Relaxed point defects in Sr3B2S6 (C2/c)

Each is one defect in a periodic cell, named by the atoms that it adds and removes. Nearby atoms may have rearranged, and its site needn't be the most stable one. Unless it was free, the lattice is the bulk crystal's, which may come from another functional.

One B vacancy (B11S36Sr18, net moment 1 μB), relaxed in r2SCANh:
65
Lattice="10.2383 0 0.0061 -15.3575 -9.9588 -0.0091 3.2945 0 -15.1457" pbc="T T T"
S -7.896 -8.007 -14.068
S -2.774 -4.673 -14.097
S 2.339 -1.363 -14.087
Sr -5.515 -9.861 -13.861
Sr -0.358 -6.545 -13.946
Sr 4.714 -3.258 -13.853
S -3.244 -7.708 -13.581
S 1.872 -4.379 -13.486
S 6.952 -1.065 -13.489
B -8.78 -9.287 -13.091
B -3.632 -5.978 -13.14
B 1.475 -2.644 -13.096
S -4.772 -5.402 -11.852
S -9.926 -8.677 -11.831
S 0.328 -2.041 -11.831
Sr -2.618 -9.84 -11.399
Sr 2.477 -6.525 -11.361
Sr 7.614 -3.207 -11.385
S -5.592 -8.698 -10.905
S -0.457 -5.364 -10.931
S 4.66 -2.057 -10.898
B -1.598 -5.963 -9.667
B -6.722 -9.299 -9.624
B 3.518 -2.646 -9.624
S -1.985 -7.699 -9.257
S 3.147 -4.38 -9.199
S 8.253 -1.074 -9.199
Sr -9.981 -9.871 -8.903
Sr -4.862 -6.561 -8.917
Sr 0.271 -3.242 -8.905
S -2.472 -4.681 -8.68
S 2.637 -1.355 -8.658
S -7.589 -8.013 -8.639
S -4.427 -8.63 -6.485
S 0.669 -5.331 -6.54
Sr -2.096 -6.709 -6.386
S 5.702 -1.906 -6.449
Sr 3.006 -3.371 -6.253
Sr 8.128 -0.103 -6.261
S -4.955 -5.593 -5.968
S -10.141 -8.836 -5.912
S 0.089 -2.349 -5.922
B -5.313 -7.329 -5.543
B -0.234 -4.103 -5.526
B 4.836 -0.608 -5.483
S -6.479 -7.928 -4.288
S -1.346 -4.753 -4.237
S 3.687 -1.155 -4.201
Sr -9.266 -6.748 -3.831
Sr 0.72 -0.19 -3.764
Sr -4.335 -3.453 -3.732
S 3.004 -4.566 -3.388
S 8.085 -1.312 -3.344
S -2.868 -7.805 -2.564
B 1.884 -4.01 -2.069
B 6.976 -0.662 -2.058
S -8.739 -8.876 -1.691
S -3.661 -5.375 -1.586
S 1.505 -2.288 -1.631
Sr -6.357 -6.703 -1.403
Sr -1.399 -3.459 -1.298
Sr 3.742 -0.087 -1.246
S -4.083 -8.748 -1.145
S 1.057 -5.323 -1.102
S 6.122 -1.914 -1.036
